Relaxed structures: P4/nmm NdOCl(001) on I4mm Pb2ZrTiO6(110) [perovskite (100)]

2 cells of NdOCl(001) on 1 of Pb2ZrTiO6(110), with [1-10] along [1-11]; the film is strained by +2.8% and −0.3% in the plane and −1.3% along its normal. The learned potential PET-MAD placed the film on the substrate, for up to three pairs of terminations. DFT then relaxed up to 6 Å on each side of the interface, with the rest of the substrate held and the rest of the film rigid, and the same atoms of each slab alone.

The interface (12 Cl, 12 Nd, 42 O, 10 Pb, 5 Ti and 5 Zr atoms), relaxed in r2SCAN+rVV10:
86
Lattice="5.7721 0 0 -0.1768 5.7694 0 0 0 53.76" pbc="T T F"
Pb 1.294 1.429 7.206
O 4.803 1.557 7.179
O 1.717 3.702 7.309
Pb 4.093 3.868 7.281
Ti 1.471 4.09 9.132
O -0.027 5.159 9.073
O 2.817 5.53 9.095
Zr 4.496 1.132 9.173
O 3.432 2.859 9.231
O 0.627 2.264 9.274
O 1.743 3.917 11.141
Pb 4.185 4.1 11.235
O 4.72 1.108 11.263
Pb 1.432 1.331 11.29
Ti 4.495 1.239 13.22
O 0.276 2.449 13.22
O 3.178 2.515 13.22
Zr 1.508 4.136 13.22
O 3.156 5.418 13.22
O 0.105 5.496 13.22
O 4.691 1.049 15.17
Pb 1.448 1.395 15.229
Pb 4.246 4.279 15.229
O 1.716 3.934 15.288
Zr 4.482 1.251 17.238
O 0.358 2.534 17.238
O 3.08 2.611 17.238
Ti 1.52 4.124 17.238
O 3.074 5.334 17.238
O 0.204 5.4 17.238
Pb 1.448 1.395 19.247
O 1.716 3.934 19.189
Pb 4.246 4.279 19.247
O 4.691 1.049 19.306
Ti 4.497 1.265 21.234
O 0.28 2.433 21.237
O 3.207 2.542 21.227
Zr 1.517 4.127 21.233
O 3.135 5.438 21.235
O 0.066 5.438 21.311
O 4.608 1.074 23.227
O 1.714 3.954 23.319
Pb 4.357 4.33 23.274
Pb 1.521 1.361 23.504
Ti 1.551 4.149 25.13
Zr 4.48 1.273 25.206
O 0.289 2.611 25.247
O 0.228 5.437 25.192
O 3.018 2.574 25.319
O 3.029 5.366 25.28
Cl 4.622 1.141 27.926
Cl 1.595 4.062 27.884
Nd 1.709 1.163 29.168
Nd 4.51 4.05 29.171
O 0.222 2.605 30.333
O 3.111 2.605 30.345
O 3.023 5.493 30.331
O 0.133 5.493 30.357
Nd 4.596 1.165 31.509
Nd 1.623 4.048 31.5
Cl 1.711 1.164 32.823
Cl 4.509 4.049 32.823
Cl 4.598 1.167 34.541
Cl 1.624 4.051 34.541
Nd 1.71 1.167 35.861
Nd 4.507 4.051 35.861
O 0.222 2.609 37.01
O 3.107 2.609 37.033
O 0.133 5.494 37.033
O 3.019 5.493 37.01
Nd 4.596 1.168 38.182
Nd 1.622 4.053 38.182
Cl 1.711 1.164 39.502
Cl 4.509 4.049 39.502
Cl 4.598 1.167 41.221
Cl 1.624 4.051 41.221
Nd 1.711 1.169 42.601
Nd 4.509 4.053 42.601
O 0.227 2.61 43.811
O 3.111 2.611 43.823
O 0.137 5.496 43.823
O 3.025 5.494 43.811
Nd 4.599 1.171 45.039
Nd 1.625 4.056 45.039
Cl 1.713 1.164 46.461
Cl 4.511 4.049 46.461

The strained slab of P4/nmm NdOCl(001) alone (12 Cl, 12 Nd and 12 O atoms), relaxed in r2SCAN+rVV10:
36
Lattice="5.7721 0 0 -0.1768 5.7694 0 0 0 32" pbc="T T F"
Cl 4.604 1.164 6.742
Cl 1.63 4.05 6.742
Nd 1.717 1.167 8.15
Nd 4.514 4.052 8.15
O 0.23 2.609 9.301
O 3.116 2.609 9.322
O 0.141 5.494 9.323
O 3.027 5.494 9.301
Nd 4.603 1.167 10.474
Nd 1.628 4.051 10.474
Cl 1.717 1.166 11.8
Cl 4.515 4.05 11.8
Cl 4.604 1.168 13.519
Cl 1.629 4.053 13.519
Nd 1.715 1.168 14.838
Nd 4.513 4.053 14.838
O 0.227 2.61 15.987
O 3.113 2.61 16.011
O 0.139 5.495 16.011
O 3.025 5.495 15.987
Nd 4.602 1.169 17.159
Nd 1.628 4.054 17.159
Cl 1.717 1.166 18.479
Cl 4.515 4.05 18.479
Cl 4.604 1.168 20.198
Cl 1.629 4.053 20.198
Nd 1.717 1.17 21.578
Nd 4.514 4.055 21.578
O 0.233 2.611 22.788
O 3.117 2.612 22.801
O 0.143 5.497 22.801
O 3.03 5.496 22.788
Nd 4.605 1.173 24.016
Nd 1.63 4.057 24.016
Cl 1.719 1.166 25.438
Cl 4.516 4.051 25.438

The interface (12 Cl, 12 Nd, 42 O, 10 Pb, 5 Ti and 5 Zr atoms), relaxed in r2SCAN+rVV10:
86
Lattice="5.7721 0 0 -0.1768 5.7694 0 0 0 53.76" pbc="T T F"
O 0.216 2.483 6.882
O 0.097 5.491 6.947
O 3.113 5.479 6.89
O 3.178 2.519 6.969
Zr 1.514 4.131 6.966
Ti 4.5 1.241 7.066
Pb 4.305 4.229 8.734
Pb 1.519 1.359 8.759
O 4.66 1.079 8.861
O 1.671 3.965 8.913
Zr 4.483 1.246 10.942
O 0.354 2.541 10.931
O 3.076 2.591 10.894
Ti 1.515 4.126 10.934
O 3.079 5.32 10.927
O 0.221 5.396 10.917
Pb 1.448 1.395 12.917
O 1.716 3.934 12.858
Pb 4.246 4.279 12.917
O 4.691 1.049 12.976
Ti 4.495 1.239 14.927
O 0.276 2.449 14.927
O 3.178 2.515 14.927
Zr 1.508 4.136 14.927
O 3.156 5.418 14.927
O 0.105 5.496 14.927
O 4.691 1.049 16.877
Pb 1.448 1.395 16.936
Pb 4.246 4.279 16.936
O 1.716 3.934 16.995
Zr 4.482 1.251 18.945
O 0.358 2.534 18.945
O 3.08 2.611 18.945
Ti 1.52 4.124 18.945
O 3.074 5.334 18.945
O 0.204 5.4 18.945
Pb 1.504 1.41 20.866
O 1.679 3.909 20.898
Pb 4.38 4.339 20.928
O 4.696 1.022 21.015
O 0.491 2.247 22.856
O -0.087 5.203 22.92
Ti 4.534 1.282 23.017
Zr 1.62 4.129 22.987
O 2.987 5.633 23.029
O 3.375 2.719 23.073
Pb 4.64 4.414 24.83
O 4.915 1.046 24.86
Pb 1.428 1.512 24.881
O 1.214 3.786 24.997
Cl 1.532 1.336 28.165
Cl 4.355 4.224 28.169
Nd 4.442 1.333 29.511
Nd 1.463 4.218 29.504
O 0.067 2.777 30.687
O 2.951 2.776 30.661
O -0.022 5.661 30.667
O 2.862 5.662 30.682
Nd 1.554 1.334 31.833
Nd 4.35 4.219 31.831
Cl 4.44 1.334 33.155
Cl 1.465 4.218 33.155
Cl 1.554 1.336 34.874
Cl 4.352 4.221 34.874
Nd 4.438 1.336 36.193
Nd 1.464 4.221 36.193
O 2.95 2.778 37.342
O -0.024 5.663 37.342
O 0.064 2.778 37.366
O 2.861 5.663 37.366
Nd 1.552 1.338 38.514
Nd 4.35 4.222 38.514
Cl 4.44 1.334 39.834
Cl 1.465 4.218 39.834
Cl 1.554 1.336 41.553
Cl 4.352 4.221 41.553
Nd 4.44 1.338 42.933
Nd 1.465 4.223 42.933
O 2.955 2.779 44.143
O -0.019 5.664 44.143
O 0.068 2.781 44.156
O 2.865 5.665 44.156
Nd 1.555 1.341 45.371
Nd 4.353 4.225 45.371
Cl 4.441 1.334 46.793
Cl 1.467 4.219 46.793
